Relaxed structures from a DFT study of N on Al's site in AlN (P63mc)

They can include metastable forms and reference structures, such as a clean host or a free molecule. Learned potentials proposed many of the starting structures, and made any amorphous part.

A periodic cell (Al149N151, charge +2), relaxed in DD-r2SCAN (23.6% exact exchange):
300
Lattice="15.468 0 0 -7.734 13.3956 0 0 0 14.8518" pbc="T T T"
Al 9.238 1.743 0.025
Al 12.414 1.743 0.025
Al 0.017 1.797 0.001
Al 6.168 1.797 0.001
Al 10.826 4.454 0.006
Al -3.096 7.145 0
Al 3.092 7.124 0.001
Al 9.28 7.145 0
Al -4.642 9.823 0
Al -1.539 9.829 0.006
Al 1.604 9.81 0.025
Al 4.581 9.81 0.025
Al 7.723 9.829 0.006
N 3.092 12.503 0.013
Al 0.016 12.56 0.025
Al 6.168 12.56 0.025
N 3.092 12.503 1.556
N -0.001 1.787 1.888
N 3.092 1.785 1.888
N 6.185 1.787 1.888
N 9.273 1.78 1.884
N 12.379 1.78 1.884
N -1.551 4.462 1.884
N 1.545 4.466 1.888
N 4.64 4.466 1.888
N 7.735 4.462 1.884
N 10.826 4.46 1.89
N -3.095 7.145 1.889
N 0 7.148 1.884
N 3.092 7.144 1.888
N 6.184 7.148 1.884
N 9.279 7.145 1.889
N -4.642 9.824 1.889
N -1.544 9.826 1.89
N 1.554 9.821 1.884
N 4.63 9.821 1.884
N 7.728 9.826 1.89
N -6.193 12.502 1.884
N -3.091 12.502 1.884
N 0.001 12.512 1.884
N 6.183 12.512 1.884
Al 10.826 0.927 2.417
Al 1.516 11.593 2.417
Al 4.668 11.593 2.417
Al 1.549 0.894 2.478
Al 4.635 0.894 2.478
Al 7.717 0.902 2.491
Al 13.936 0.902 2.491
Al 0.001 3.576 2.478
Al 3.092 3.572 2.476
Al 6.184 3.576 2.478
Al 9.277 3.583 2.478
Al 12.375 3.583 2.478
Al 1.544 6.248 2.478
Al 4.641 6.248 2.478
Al -1.549 6.252 2.473
Al 7.733 6.252 2.473
Al 10.826 6.254 2.477
Al -3.097 8.93 2.477
Al -0.009 8.924 2.478
Al 3.092 8.912 2.491
Al 6.194 8.924 2.478
Al 9.281 8.93 2.477
Al -4.642 11.609 2.473
Al -1.558 11.607 2.478
Al 7.743 11.607 2.478
N 10.826 0.865 4.299
N 1.57 11.624 4.299
N 4.614 11.624 4.299
N 1.544 0.892 4.366
N 4.64 0.892 4.366
N 7.732 0.894 4.364
N 13.921 0.894 4.364
N -0.003 3.572 4.366
N 3.092 3.572 4.366
N 6.187 3.572 4.366
N 9.282 3.566 4.362
N 12.371 3.566 4.362
N 10.826 6.249 4.366
N -1.547 6.251 4.363
N 1.545 6.253 4.366
N 4.639 6.253 4.366
N 7.731 6.251 4.363
N -3.093 8.932 4.366
N 0.003 8.936 4.362
N 3.092 8.929 4.364
N 6.181 8.936 4.362
N 9.278 8.932 4.366
N -4.642 11.611 4.363
N -1.541 11.611 4.362
N 7.726 11.611 4.362
Al 9.28 1.782 4.938
Al 12.372 1.782 4.938
Al 1.549 9.826 4.938
Al 4.636 9.826 4.938
Al 0.003 12.504 4.938
Al 6.182 12.504 4.938
Al 0.003 1.789 4.957
Al 3.092 1.787 4.953
Al 6.182 1.789 4.957
Al -1.548 4.465 4.954
Al 1.546 4.465 4.953
Al 4.639 4.465 4.953
Al 7.732 4.465 4.954
Al 10.826 4.466 4.954
Al -3.094 7.144 4.952
Al -0.001 7.144 4.954
Al 3.092 7.14 4.957
Al 6.186 7.144 4.954
Al 9.279 7.144 4.952
Al -4.642 9.824 4.952
Al -1.549 9.823 4.954
Al 7.733 9.823 4.954
Al -6.188 12.503 4.954
Al -3.095 12.503 4.954
Al 3.092 12.503 4.951
N -0.005 1.784 6.847
N 3.092 1.785 6.843
N 6.19 1.784 6.847
N 9.285 1.781 6.828
N 12.367 1.781 6.828
N -1.551 4.464 6.844
N 1.544 4.466 6.843
N 4.64 4.466 6.843
N 7.735 4.464 6.844
N 10.826 4.462 6.844
N -3.094 7.144 6.843
N -0.001 7.147 6.844
N 3.092 7.149 6.847
N 6.186 7.147 6.844
N 9.279 7.144 6.843
N -4.642 9.824 6.843
N -1.545 9.825 6.844
N 1.547 9.831 6.828
N 4.638 9.831 6.828
N 7.73 9.825 6.844
N -6.191 12.501 6.844
N -3.092 12.501 6.844
N 0.006 12.5 6.828
N 3.092 12.503 6.834
N 6.178 12.5 6.828
Al 1.546 0.892 7.428
Al 4.638 0.892 7.428
Al 7.736 0.891 7.423
Al 10.826 0.898 7.422
Al 13.916 0.891 7.423
Al -0.002 3.573 7.428
Al 3.092 3.572 7.426
Al 6.186 3.573 7.428
Al 9.28 3.57 7.426
Al 12.372 3.57 7.426
Al -1.549 6.252 7.429
Al 1.544 6.251 7.428
Al 4.64 6.251 7.428
Al 7.733 6.252 7.429
Al 10.826 6.252 7.426
Al -3.095 8.93 7.426
Al 0 8.932 7.426
Al 3.092 8.935 7.423
Al 6.184 8.932 7.426
Al 9.28 8.93 7.426
Al -4.642 11.609 7.429
Al -1.546 11.61 7.426
Al 1.541 11.607 7.422
Al 4.643 11.607 7.422
Al 7.73 11.61 7.426
N 1.544 0.892 9.32
N 4.64 0.892 9.32
N 7.74 0.889 9.326
N 10.826 0.896 9.313
N 13.913 0.889 9.326
N -0.003 3.572 9.32
N 3.092 3.572 9.318
N 6.188 3.572 9.32
N 9.28 3.564 9.324
N 12.373 3.564 9.324
N 10.826 6.249 9.319
N -1.547 6.251 9.323
N 1.545 6.253 9.32
N 4.64 6.253 9.32
N 7.732 6.251 9.323
N -3.093 8.932 9.319
N 0.005 8.935 9.324
N 3.092 8.939 9.326
N 6.179 8.935 9.324
N 9.278 8.932 9.319
N -4.642 11.611 9.323
N -1.541 11.613 9.324
N 1.543 11.608 9.313
N 4.642 11.608 9.313
N 7.725 11.613 9.324
Al 3.092 12.503 9.849
Al 0 1.787 9.896
Al 3.092 1.787 9.899
Al 6.184 1.787 9.896
Al 9.283 1.784 9.905
Al 12.37 1.784 9.905
Al -1.549 4.465 9.902
Al 1.546 4.465 9.899
Al 4.639 4.465 9.899
Al 7.733 4.465 9.902
Al 10.826 4.466 9.9
Al -3.096 7.145 9.901
Al -0.001 7.145 9.902
Al 3.092 7.143 9.896
Al 6.186 7.145 9.902
Al 9.28 7.145 9.901
Al -4.642 9.823 9.901
Al -1.548 9.824 9.9
Al 1.546 9.827 9.905
Al 4.639 9.827 9.905
Al 7.733 9.824 9.9
Al -6.189 12.503 9.902
Al -3.094 12.503 9.902
Al 0.002 12.501 9.905
Al 6.183 12.501 9.905
N 3.092 12.503 11.732
N -0.006 1.784 11.791
N 3.092 1.785 11.792
N 6.19 1.784 11.791
N 9.299 1.764 11.824
N 12.353 1.764 11.824
N -1.556 4.459 11.8
N 1.544 4.466 11.792
N 4.64 4.466 11.792
N 7.74 4.459 11.8
N 10.826 4.46 11.796
N -3.095 7.145 11.794
N 3.092 7.15 11.791
N 9.28 7.145 11.794
N 0.001 7.155 11.8
N 6.184 7.155 11.8
N -4.642 9.823 11.794
N -1.543 9.827 11.796
N 7.728 9.827 11.796
N 1.555 9.852 11.824
N 4.63 9.852 11.824
N -6.198 12.499 11.8
N -3.085 12.499 11.8
N 0.028 12.497 11.824
N 6.157 12.497 11.824
Al 10.826 0.834 12.342
Al 1.596 11.639 12.342
Al 4.588 11.639 12.342
Al 1.547 0.894 12.372
Al 4.638 0.894 12.372
Al 7.725 0.898 12.372
Al 13.927 0.898 12.372
Al 0 3.573 12.372
Al 3.092 3.572 12.374
Al 6.185 3.573 12.372
Al 9.287 3.566 12.375
Al 12.366 3.566 12.375
Al -1.55 6.253 12.373
Al 1.545 6.25 12.372
Al 4.639 6.25 12.372
Al 7.734 6.253 12.373
Al 10.826 6.251 12.374
Al -3.094 8.931 12.374
Al 0.001 8.941 12.375
Al 3.092 8.922 12.372
Al 6.184 8.941 12.375
Al 9.279 8.931 12.374
Al -4.642 11.608 12.373
Al -1.538 11.607 12.375
Al 7.723 11.607 12.375
N 1.544 0.891 14.264
N 4.641 0.891 14.264
N 7.722 0.899 14.263
N 13.93 0.899 14.263
N 9.304 3.513 14.272
N 12.349 3.513 14.272
N -0.005 3.572 14.264
N 3.092 3.572 14.266
N 6.189 3.572 14.264
N 10.826 6.239 14.268
N -1.548 6.251 14.267
N 1.544 6.254 14.264
N 4.64 6.254 14.264
N 7.732 6.251 14.267
N -3.084 8.937 14.268
N 3.092 8.919 14.263
N 9.269 8.937 14.268
N 0.038 8.981 14.272
N 6.146 8.981 14.272
N -4.642 11.61 14.267
N -1.484 11.619 14.272
N 7.669 11.619 14.272
N 10.826 0.566 14.36
N 1.829 11.774 14.36
N 4.355 11.774 14.36
Al 3.092 1.785 14.85
Al -1.552 4.456 14.848
Al 1.545 4.466 14.85
Al 4.64 4.466 14.85
Al 7.737 4.456 14.848
Al 0.005 7.152 14.848
Al 6.18 7.153 14.848
Al -6.198 12.504 14.848
Al -3.085 12.504 14.848

A periodic cell (Al149N151, charge +1, net moment 1 μB), relaxed in DD-r2SCAN (23.6% exact exchange):
300
Lattice="15.468 0 0 -7.734 13.3956 0 0 0 14.8518" pbc="T T T"
Al 9.256 1.704 0.036
Al 0.044 1.812 0.01
Al 3.105 1.792 -0.001
Al 12.468 1.797 0.045
Al 10.827 4.449 0.011
Al -1.544 4.462 0.002
Al 1.557 4.474 -0.001
Al 4.647 4.47 -0.001
Al 9.274 7.141 0.003
Al 4.556 9.844 0.036
Al 7.718 9.833 0.011
Al -6.19 12.508 0.002
Al 6.243 12.58 0.045
N 3.476 12.724 0.163
N 3.239 12.587 1.576
N 0.021 1.799 1.898
N 3.103 1.792 1.891
N 6.193 1.788 1.887
N 9.293 1.774 1.895
N 12.417 1.81 1.906
N -1.538 4.469 1.892
N 1.556 4.471 1.891
N 4.648 4.47 1.89
N 7.742 4.462 1.887
N 10.833 4.46 1.898
N -3.096 7.141 1.89
N 0.001 7.141 1.889
N 3.098 7.149 1.887
N 9.279 7.144 1.893
N 6.187 7.154 1.887
N -4.646 9.824 1.89
N -1.55 9.823 1.879
N 1.553 9.813 1.864
N 4.635 9.842 1.895
N 7.732 9.832 1.898
N -6.18 12.509 1.892
N -3.097 12.506 1.889
N -0.007 12.515 1.864
N 6.228 12.529 1.905
Al 1.537 11.605 2.319
Al 10.863 0.96 2.45
Al 4.715 11.608 2.45
Al 1.565 0.899 2.484
Al 4.645 0.895 2.475
Al 7.726 0.889 2.473
Al 13.961 0.917 2.509
Al 0.013 3.586 2.484
Al 3.102 3.578 2.477
Al 6.19 3.573 2.475
Al 9.283 3.578 2.479
Al 12.39 3.599 2.494
Al -1.545 6.257 2.477
Al 1.55 6.256 2.475
Al 4.642 6.254 2.475
Al 7.733 6.252 2.474
Al 10.826 6.254 2.48
Al -3.096 8.93 2.469
Al -0.004 8.93 2.458
Al 3.085 8.927 2.473
Al 6.193 8.93 2.479
Al 9.281 8.929 2.48
Al -4.635 11.609 2.477
Al -1.55 11.607 2.458
Al 7.764 11.611 2.494
N 1.591 11.636 4.247
N 10.843 0.881 4.321
N 0.005 8.939 4.349
N -1.538 11.611 4.349
N 4.637 11.63 4.321
N 1.553 0.896 4.373
N 4.646 0.895 4.365
N 7.74 0.898 4.355
N 13.934 0.901 4.382
N 0.004 3.577 4.373
N 3.098 3.576 4.368
N 6.192 3.574 4.366
N 9.286 3.569 4.365
N 12.378 3.574 4.377
N 10.826 6.25 4.37
N -1.546 6.254 4.367
N 1.551 6.257 4.365
N 4.643 6.256 4.366
N 7.733 6.251 4.366
N -3.095 8.931 4.36
N 3.1 8.935 4.355
N 6.186 8.938 4.365
N 9.278 8.931 4.37
N -4.639 11.611 4.367
N 7.737 11.613 4.377
Al 9.285 1.783 4.94
Al 0.003 7.151 4.945
Al -1.546 9.825 4.937
Al 1.554 9.841 4.906
Al 4.639 9.83 4.94
Al -3.087 12.503 4.945
Al 0.018 12.502 4.906
Al 3.098 12.506 4.942
Al 0.014 1.795 4.967
Al 3.102 1.79 4.954
Al 6.191 1.788 4.951
Al 12.384 1.79 4.956
Al -1.541 4.471 4.962
Al 1.554 4.472 4.954
Al 4.645 4.469 4.953
Al 7.736 4.465 4.955
Al 10.828 4.468 4.961
Al -3.094 7.146 4.952
Al 3.096 7.148 4.951
Al 6.188 7.148 4.955
Al 9.279 7.144 4.955
Al -4.64 9.823 4.952
Al 7.736 9.824 4.961
Al -6.18 12.506 4.962
Al 6.194 12.511 4.956
N 3.096 1.788 6.844
N 6.193 1.785 6.841
N 9.29 1.781 6.83
N 12.371 1.782 6.844
N 1.549 4.468 6.844
N 4.644 4.468 6.844
N 7.738 4.464 6.847
N -3.097 7.143 6.842
N -0.001 7.146 6.835
N 9.278 7.144 6.847
N 3.095 7.151 6.841
N 6.187 7.15 6.847
N -4.644 9.823 6.842
N -1.55 9.823 6.827
N 1.548 9.835 6.805
N 4.64 9.835 6.83
N -3.093 12.503 6.835
N 0.009 12.499 6.805
N 3.093 12.503 6.826
N 6.181 12.503 6.844
N 0 1.787 6.855
N -1.548 4.463 6.85
N 10.826 4.461 6.851
N 7.729 9.826 6.851
N -6.19 12.504 6.85
Al 1.551 0.895 7.433
Al 4.644 0.892 7.424
Al 7.74 0.887 7.416
Al 10.827 0.891 7.431
Al 13.92 0.894 7.436
Al 0.003 3.577 7.433
Al 3.097 3.575 7.428
Al 6.189 3.571 7.43
Al 9.281 3.565 7.434
Al 12.374 3.57 7.435
Al -1.548 6.254 7.426
Al 1.547 6.256 7.424
Al 4.64 6.255 7.43
Al 7.732 6.251 7.434
Al 10.825 6.251 7.431
Al -3.095 8.93 7.422
Al 0 8.935 7.407
Al 3.09 8.94 7.416
Al 6.18 8.935 7.434
Al 9.278 8.93 7.431
Al -4.64 11.609 7.426
Al -1.544 11.609 7.407
Al 1.542 11.607 7.414
Al 4.637 11.611 7.431
Al 7.731 11.611 7.435
N 1.546 0.893 9.322
N 4.641 0.892 9.314
N 7.74 0.89 9.313
N 10.825 0.883 9.325
N 13.915 0.89 9.336
N -0.001 3.573 9.322
N 3.095 3.574 9.318
N 6.188 3.571 9.322
N 9.279 3.556 9.333
N 12.37 3.559 9.332
N -1.553 6.246 9.317
N 7.728 6.249 9.328
N 10.821 6.244 9.323
N 1.545 6.254 9.314
N 4.639 6.254 9.322
N -3.102 8.927 9.313
N -0.007 8.927 9.298
N 3.093 8.938 9.313
N 6.172 8.938 9.332
N 9.271 8.929 9.323
N -4.649 11.608 9.317
N -1.554 11.607 9.298
N 1.533 11.603 9.297
N 4.63 11.613 9.325
N 7.72 11.614 9.332
Al 0.002 1.788 9.902
Al 3.096 1.787 9.9
Al 6.188 1.782 9.898
Al 9.282 1.771 9.918
Al 12.366 1.776 9.917
Al -1.549 4.462 9.904
Al 1.548 4.468 9.9
Al 4.641 4.466 9.902
Al 7.733 4.46 9.91
Al 10.823 4.46 9.908
Al -3.099 7.142 9.901
Al -0.006 7.144 9.894
Al 3.09 7.148 9.898
Al 6.182 7.148 9.91
Al 9.276 7.143 9.906
Al -4.646 9.822 9.901
Al -1.553 9.821 9.891
Al 1.533 9.818 9.895
Al 4.627 9.834 9.918
Al 7.727 9.824 9.908
Al -6.192 12.503 9.904
Al -3.098 12.499 9.894
Al -0.012 12.495 9.895
Al 3.067 12.488 9.89
Al 6.173 12.501 9.917
N 9.306 1.749 11.842
N 0 1.787 11.795
N 3.094 1.788 11.791
N 6.191 1.783 11.791
N 12.353 1.756 11.833
N -1.556 4.45 11.797
N 1.548 4.466 11.791
N 4.644 4.468 11.795
N 7.743 4.454 11.807
N 10.823 4.452 11.802
N -3.104 7.135 11.792
N -0.011 7.132 11.784
N 9.274 7.141 11.798
N 3.092 7.15 11.791
N 6.181 7.159 11.807
N -4.654 9.82 11.792
N -1.562 9.816 11.782
N 1.528 9.804 11.772
N 7.719 9.827 11.802
N 4.62 9.865 11.842
N -6.206 12.503 11.797
N -3.111 12.5 11.784
N -0.027 12.498 11.772
N 3.044 12.475 11.777
N 6.15 12.501 11.833
Al 10.833 0.809 12.376
Al 1.551 0.895 12.375
Al 4.639 0.888 12.37
Al 7.722 0.869 12.376
Al 13.933 0.901 12.384
Al 9.287 3.549 12.388
Al 0.003 3.576 12.375
Al 3.096 3.574 12.375
Al 6.186 3.567 12.377
Al 12.366 3.561 12.378
Al -1.556 6.244 12.372
Al 7.729 6.249 12.38
Al 10.82 6.244 12.378
Al 1.541 6.254 12.37
Al 4.634 6.255 12.377
Al -3.106 8.924 12.372
Al -0.018 8.92 12.372
Al 3.066 8.934 12.376
Al 6.169 8.949 12.388
Al 9.27 8.929 12.378
Al -4.652 11.607 12.372
Al -1.566 11.601 12.372
Al 1.496 11.581 12.42
Al 7.719 11.61 12.378
Al 4.569 11.657 12.376
N 1.389 11.519 14.229
N 1.558 0.896 14.268
N 4.639 0.892 14.263
N 7.729 0.873 14.264
N 13.968 0.921 14.277
N 9.309 3.494 14.285
N 12.365 3.538 14.274
N 0.007 3.582 14.268
N 3.099 3.576 14.267
N 6.192 3.566 14.268
N -1.565 6.231 14.264
N 7.726 6.247 14.273
N 10.814 6.23 14.272
N 1.544 6.252 14.263
N 4.637 6.26 14.268
N -3.118 8.917 14.264
N -0.038 8.886 14.259
N 3.073 8.937 14.264
N 9.255 8.93 14.272
N 6.133 8.996 14.285
N -4.667 11.605 14.264
N -1.606 11.6 14.259
N 7.699 11.619 14.274
N 10.961 0.619 14.418
N 4.47 11.864 14.418
Al 6.184 1.779 14.848
Al 7.741 4.446 14.85
Al -3.105 7.135 14.85
Al -0.015 7.126 14.848
Al 3.085 7.147 14.848
Al 6.173 7.162 14.85
Al -4.654 9.82 14.85
Al -1.564 9.815 14.835
Al 1.499 9.823 14.814
Al -3.118 12.5 14.848
Al -0.025 12.463 14.814

A periodic cell (Al149N151), relaxed in DD-r2SCAN (23.6% exact exchange):
300
Lattice="15.468 0 0 -7.734 13.3956 0 0 0 14.8518" pbc="T T T"
Al 9.278 1.677 0.029
Al 12.432 1.741 0.046
Al 0.031 1.805 0.005
Al 3.101 1.791 0
Al -1.551 4.449 0.003
Al 10.831 4.435 0.01
Al 1.554 4.471 0
Al 4.646 4.47 0
Al 9.272 7.14 0.003
Al 7.709 9.843 0.01
Al 4.544 9.877 0.029
Al -6.204 12.508 0.003
Al 6.176 12.576 0.046
N 3.858 12.945 0.297
N 3.244 12.591 1.628
N 0.019 1.798 1.898
N 3.101 1.792 1.893
N 6.191 1.789 1.889
N 9.296 1.769 1.9
N 12.412 1.815 1.919
N -1.538 4.471 1.895
N 1.555 4.47 1.893
N 4.647 4.47 1.892
N 7.741 4.461 1.889
N 10.832 4.462 1.899
N -3.097 7.141 1.891
N 0 7.14 1.891
N 3.097 7.147 1.889
N 9.278 7.144 1.894
N 6.186 7.154 1.889
N -4.646 9.824 1.891
N -1.551 9.822 1.878
N 1.552 9.807 1.861
N 4.632 9.847 1.9
N 7.732 9.83 1.899
N -6.179 12.509 1.895
N -3.098 12.506 1.891
N -0.012 12.516 1.861
N 6.231 12.522 1.919
Al 1.572 11.625 2.253
Al 1.56 0.898 2.482
Al 4.645 0.894 2.474
Al 7.731 0.887 2.468
Al 10.868 0.942 2.467
Al 13.95 0.911 2.502
Al 0.01 3.583 2.482
Al 3.101 3.577 2.477
Al 6.19 3.573 2.475
Al 9.284 3.57 2.474
Al 12.388 3.594 2.49
Al -1.545 6.256 2.476
Al 1.549 6.256 2.474
Al 4.641 6.255 2.475
Al 7.732 6.251 2.473
Al 10.825 6.251 2.478
Al -3.095 8.93 2.467
Al 0 8.935 2.454
Al 3.086 8.932 2.468
Al 6.186 8.936 2.474
Al 9.279 8.93 2.478
Al -4.636 11.61 2.476
Al -1.544 11.609 2.454
Al 4.702 11.622 2.467
Al 7.759 11.612 2.49
N 1.597 11.64 4.228
N 10.842 0.889 4.342
N 0.005 8.94 4.348
N -1.537 11.611 4.348
N 4.643 11.626 4.342
N 1.554 0.896 4.373
N 4.646 0.895 4.365
N 7.74 0.9 4.354
N 13.935 0.902 4.383
N 0.005 3.578 4.373
N 3.099 3.576 4.368
N 6.191 3.574 4.367
N 9.285 3.571 4.364
N 12.379 3.579 4.378
N -1.545 6.256 4.368
N 1.551 6.256 4.365
N 4.643 6.255 4.367
N 7.733 6.252 4.366
N 10.826 6.251 4.37
N -3.094 8.931 4.361
N 3.101 8.933 4.354
N 6.188 8.937 4.364
N 9.279 8.93 4.37
N -4.636 11.61 4.368
N 7.741 11.611 4.378
Al 6.193 1.786 4.948
Al 9.285 1.785 4.94
Al 0.004 7.154 4.943
Al 3.096 7.151 4.948
Al -1.544 9.826 4.934
Al 4.641 9.829 4.94
Al 1.557 9.851 4.891
Al -3.084 12.503 4.943
Al 0.028 12.499 4.891
Al 3.098 12.506 4.937
Al 0.012 1.794 4.964
Al 3.102 1.789 4.953
Al 12.385 1.792 4.955
Al -1.541 4.473 4.959
Al 1.553 4.472 4.953
Al 4.645 4.469 4.952
Al 7.737 4.465 4.953
Al 10.828 4.468 4.958
Al -3.094 7.147 4.95
Al 6.188 7.149 4.953
Al 9.28 7.145 4.954
Al -4.639 9.823 4.95
Al 7.735 9.824 4.958
Al -6.179 12.505 4.959
Al 6.197 12.51 4.955
N 3.097 1.788 6.843
N 6.193 1.785 6.839
N 9.287 1.784 6.831
N 12.374 1.784 6.844
N -1.547 4.465 6.849
N 1.549 4.468 6.843
N 4.644 4.468 6.844
N 7.738 4.465 6.846
N 10.826 4.463 6.85
N -3.097 7.143 6.842
N 0 7.147 6.834
N 6.188 7.149 6.846
N 9.278 7.144 6.847
N 3.095 7.151 6.839
N -4.644 9.823 6.842
N -1.549 9.823 6.826
N 1.548 9.836 6.798
N 4.641 9.832 6.831
N 7.73 9.825 6.85
N -6.188 12.504 6.849
N -3.092 12.503 6.834
N 0.011 12.499 6.798
N 3.092 12.503 6.824
N 6.185 12.504 6.844
N 0.002 1.788 6.853
Al 1.551 0.894 7.431
Al 4.644 0.892 7.423
Al 7.741 0.885 7.413
Al 10.827 0.891 7.426
Al 13.921 0.894 7.434
Al 0.002 3.577 7.431
Al 3.097 3.575 7.427
Al 6.19 3.571 7.429
Al 9.281 3.566 7.434
Al 12.374 3.57 7.434
Al -1.547 6.254 7.426
Al 1.547 6.257 7.423
Al 4.64 6.256 7.429
Al 7.732 6.251 7.434
Al 10.825 6.25 7.431
Al -3.094 8.931 7.422
Al 0.003 8.937 7.404
Al 3.089 8.941 7.413
Al 6.181 8.935 7.434
Al 9.278 8.931 7.431
Al -4.639 11.609 7.426
Al -1.54 11.61 7.404
Al 1.543 11.608 7.411
Al 4.637 11.612 7.426
Al 7.731 11.611 7.434
N 1.547 0.893 9.32
N 4.641 0.892 9.313
N 7.739 0.889 9.31
N 10.824 0.884 9.316
N 13.916 0.891 9.329
N -0.001 3.574 9.32
N 3.094 3.574 9.318
N 6.188 3.571 9.321
N 9.279 3.558 9.331
N 12.37 3.561 9.328
N -1.553 6.246 9.316
N 7.728 6.249 9.328
N 10.821 6.244 9.323
N 1.545 6.254 9.313
N 4.639 6.254 9.321
N -3.101 8.927 9.313
N -0.006 8.928 9.297
N 3.091 8.938 9.31
N 6.173 8.938 9.331
N 9.271 8.93 9.323
N -4.648 11.608 9.316
N -1.552 11.607 9.297
N 1.534 11.603 9.293
N 4.63 11.613 9.316
N 7.721 11.613 9.328
Al 0.001 1.787 9.901
Al 3.095 1.786 9.901
Al 6.19 1.781 9.898
Al 9.284 1.769 9.919
Al 12.364 1.775 9.917
Al -1.551 4.461 9.905
Al 1.547 4.468 9.901
Al 4.641 4.467 9.903
Al 7.735 4.46 9.912
Al 10.825 4.458 9.912
Al -3.099 7.141 9.902
Al -0.005 7.145 9.895
Al 6.182 7.149 9.912
Al 9.276 7.143 9.909
Al 3.089 7.151 9.898
Al -4.647 9.822 9.902
Al -1.551 9.822 9.892
Al 1.535 9.822 9.898
Al 4.627 9.836 9.919
Al 7.725 9.826 9.912
Al -6.194 12.503 9.905
Al -3.097 12.499 9.895
Al -0.008 12.495 9.898
Al 3.07 12.49 9.893
Al 6.171 12.501 9.917
N 0.001 1.788 11.789
N 3.094 1.788 11.791
N 6.188 1.783 11.789
N 9.302 1.751 11.833
N 12.353 1.756 11.819
N -1.558 4.449 11.797
N 1.547 4.466 11.791
N 4.644 4.468 11.794
N 7.742 4.455 11.807
N 10.824 4.45 11.805
N -3.105 7.135 11.793
N -0.012 7.132 11.783
N 3.091 7.148 11.789
N 9.274 7.141 11.8
N 6.181 7.158 11.807
N -4.655 9.82 11.793
N -1.562 9.816 11.782
N 1.529 9.805 11.773
N 7.718 9.829 11.805
N 4.62 9.861 11.833
N -6.208 12.503 11.797
N -3.112 12.5 11.783
N -0.026 12.498 11.773
N 3.046 12.476 11.771
N 6.149 12.5 11.819
Al 10.83 0.806 12.4
Al 1.548 0.895 12.377
Al 4.638 0.888 12.372
Al 7.725 0.87 12.379
Al 13.929 0.899 12.382
Al 9.287 3.544 12.393
Al 12.367 3.55 12.39
Al 0.001 3.573 12.377
Al 3.095 3.574 12.376
Al 6.186 3.566 12.379
Al -1.557 6.241 12.376
Al 7.728 6.249 12.383
Al 10.819 6.24 12.382
Al 1.54 6.254 12.372
Al 4.634 6.255 12.379
Al -3.106 8.924 12.375
Al -0.015 8.921 12.375
Al 3.069 8.936 12.379
Al 9.266 8.93 12.382
Al 6.165 8.951 12.393
Al -4.655 11.608 12.376
Al -1.563 11.602 12.375
Al 1.505 11.587 12.44
Al 7.71 11.616 12.39
Al 4.566 11.657 12.4
N 1.371 11.509 14.238
N 1.557 0.898 14.269
N 4.636 0.893 14.264
N 7.719 0.876 14.264
N 13.971 0.923 14.261
N 9.305 3.491 14.287
N 12.37 3.527 14.282
N 0.008 3.58 14.269
N 3.099 3.576 14.268
N 6.189 3.567 14.269
N -1.566 6.226 14.267
N 1.543 6.249 14.264
N 7.723 6.246 14.275
N 10.812 6.227 14.274
N 4.636 6.257 14.269
N -3.121 8.916 14.265
N -0.044 8.877 14.258
N 3.071 8.928 14.264
N 9.251 8.931 14.274
N 6.128 8.993 14.287
N -4.673 11.607 14.267
N -1.616 11.6 14.258
N 7.692 11.629 14.282
N 10.916 0.685 14.368
N 4.503 11.792 14.368
Al 6.185 1.778 14.849
Al 7.745 4.441 14.85
Al -0.017 7.121 14.849
Al 3.084 7.148 14.849
Al 6.171 7.167 14.85
Al -1.563 9.815 14.834
Al 1.499 9.821 14.811
Al -3.123 12.501 14.849
Al -0.027 12.463 14.811
Al -3.106 7.132 14.85
Al -4.658 9.821 14.85
